Relaxed structures: P6/mmm CoSn(0001) on Im-3m W(110)

3 cells of CoSn(0001) on 10 of W(110), with [11-20] along [1-13]; the film is strained by +0.7% and −1.4% in the plane and +0.3% along its normal. The learned potential PET-MAD placed the film on the substrate, for up to three pairs of terminations. DFT then relaxed up to 6 Å on each side of the interface, with the rest of the substrate held and the rest of the film rigid, and the same atoms of each slab alone.

The interface (27 Co, 27 Sn and 60 W atoms), relaxed in r2SCAN+rVV10:
114
Lattice="0.9119 5.1584 0 -13.6782 0 0 0 0 38.4" pbc="T T F"
W -12.765 1.292 7.367
W -10.03 1.292 7.367
W -7.294 1.292 7.367
W -4.559 1.292 7.367
W -1.823 1.292 7.367
W -10.942 3.872 7.367
W -8.206 3.872 7.367
W -5.47 3.872 7.367
W -2.735 3.872 7.367
W 0.001 3.872 7.367
W -10.941 0.001 9.518
W -8.206 0.001 9.518
W -5.47 0.001 9.518
W -2.734 0.001 9.518
W 0.001 0.001 9.518
W -11.853 2.58 9.518
W -9.118 2.58 9.518
W -6.382 2.58 9.518
W -3.646 2.58 9.518
W -0.911 2.58 9.518
W -12.766 1.29 11.746
W -10.031 1.29 11.746
W -7.295 1.29 11.746
W -4.559 1.29 11.746
W -1.824 1.29 11.746
W -10.943 3.869 11.746
W -8.207 3.869 11.746
W -5.471 3.869 11.746
W -2.736 3.869 11.746
W 0 3.869 11.746
W -13.672 0.007 13.971
W -10.934 0.003 13.989
W -8.202 0 13.99
W -2.742 0.003 13.973
W -11.844 2.586 13.973
W -9.115 2.578 13.986
W -6.387 2.578 13.995
W -3.654 2.579 13.981
W -0.905 2.584 13.971
W -4.564 5.155 13.98
W -12.75 1.316 16.2
W -10.028 1.296 16.227
W -7.29 1.283 16.238
W -4.569 1.274 16.22
W -1.816 1.299 16.19
W -5.476 3.844 16.234
W -10.931 3.895 16.218
W -8.207 3.867 16.231
W -2.734 3.861 16.194
W 0.014 3.892 16.182
W -13.649 0.105 18.402
W -3.611 2.501 18.44
W -9.137 2.595 18.435
W -0.879 2.624 18.413
W -11.871 2.664 18.421
W -7.312 5.123 18.443
W -4.563 5.061 18.438
W -1.795 5.155 18.383
W -10.928 0.032 18.543
W -6.375 2.583 18.555
Co -1.964 1.302 20.394
Co -13.078 1.679 20.403
Co -8.308 3.811 20.44
Co -4.448 0.585 20.476
Co -8.869 1.224 20.506
Co -10.734 2.992 20.519
Co 0.673 4.245 20.485
Co -5.972 4.707 20.534
Co -4.191 3.12 20.613
Sn -1.753 3.832 20.891
Sn -11.205 0.274 21.332
Sn -6.473 2.087 21.33
Sn -0.557 0.799 22.592
Sn -3.418 1.616 22.654
Sn -9.34 2.643 22.7
Sn -12.321 3.099 22.664
Sn -4.46 4.495 22.729
Sn -7.422 4.955 22.703
Sn -11.289 0.333 24.579
Sn -6.399 2.097 24.572
Co -1.984 1.222 24.738
Sn -1.537 3.8 24.708
Co -12.817 4.624 24.74
Co -4.393 0.393 24.774
Co -8.853 1.214 24.788
Co -13.277 2.043 24.75
Co -10.829 2.913 24.766
Co -3.94 2.973 24.763
Co -8.382 3.795 24.778
Co -5.95 4.681 24.787
Sn -0.526 0.921 26.84
Sn -3.472 1.516 26.84
Sn -9.341 2.641 26.84
Sn -12.287 3.235 26.84
Sn -4.477 4.36 26.84
Sn -7.424 4.955 26.84
Co -4.432 0.358 28.926
Co -8.844 1.217 28.923
Co -2 1.218 28.925
Co -13.247 2.077 28.926
Co -10.815 2.937 28.925
Co -3.981 2.937 28.923
Co -8.384 3.797 28.926
Co -12.796 4.656 28.923
Co -5.952 4.657 28.925
Sn -11.274 0.356 28.965
Sn -6.41 2.075 28.965
Sn -1.547 3.795 28.965
Sn -0.526 0.921 31.069
Sn -3.474 1.518 31.067
Sn -9.341 2.64 31.069
Sn -12.289 3.238 31.067
Sn -4.478 4.36 31.069
Sn -7.425 4.957 31.067

The strained slab of P6/mmm CoSn(0001) alone (27 Co and 27 Sn atoms), relaxed in r2SCAN+rVV10:
54
Lattice="0.9119 5.1584 0 -13.6782 0 0 0 0 24" pbc="T T F"
Sn -11.264 0.382 6.574
Sn -6.401 2.102 6.575
Sn -1.537 3.821 6.574
Co -4.424 0.38 6.929
Co -8.827 1.23 6.938
Co -1.98 1.238 6.932
Co -13.24 2.098 6.929
Co -3.963 2.949 6.938
Co -10.795 2.958 6.931
Co -8.376 3.819 6.929
Co -12.779 4.669 6.938
Co -5.931 4.677 6.931
Sn -12.272 3.25 8.95
Sn -7.408 4.97 8.95
Sn -0.51 0.934 8.951
Sn -3.457 1.531 8.95
Sn -9.325 2.655 8.951
Sn -4.461 4.374 8.95
Sn -11.254 0.373 11.022
Co -4.415 0.373 11.04
Co -8.822 1.233 11.042
Co -1.983 1.233 11.04
Co -13.229 2.092 11.04
Sn -6.391 2.093 11.022
Co -10.798 2.953 11.04
Co -3.959 2.953 11.042
Co -8.367 3.813 11.04
Sn -1.527 3.812 11.022
Co -12.774 4.671 11.042
Co -5.935 4.672 11.04
Sn -0.509 0.936 13.132
Sn -3.456 1.531 13.132
Sn -9.324 2.656 13.132
Sn -12.271 3.25 13.132
Sn -4.461 4.375 13.132
Sn -7.407 4.97 13.132
Co -4.416 0.373 15.218
Co -8.828 1.232 15.215
Co -1.984 1.233 15.217
Co -13.231 2.092 15.218
Co -10.799 2.952 15.217
Co -3.964 2.952 15.215
Co -8.367 3.812 15.218
Co -12.779 4.671 15.215
Co -5.935 4.671 15.217
Sn -11.257 0.371 15.257
Sn -6.394 2.09 15.257
Sn -1.531 3.809 15.257
Sn -0.51 0.936 17.361
Sn -3.458 1.534 17.359
Sn -9.325 2.655 17.361
Sn -12.272 3.253 17.359
Sn -4.461 4.375 17.361
Sn -7.409 4.972 17.359
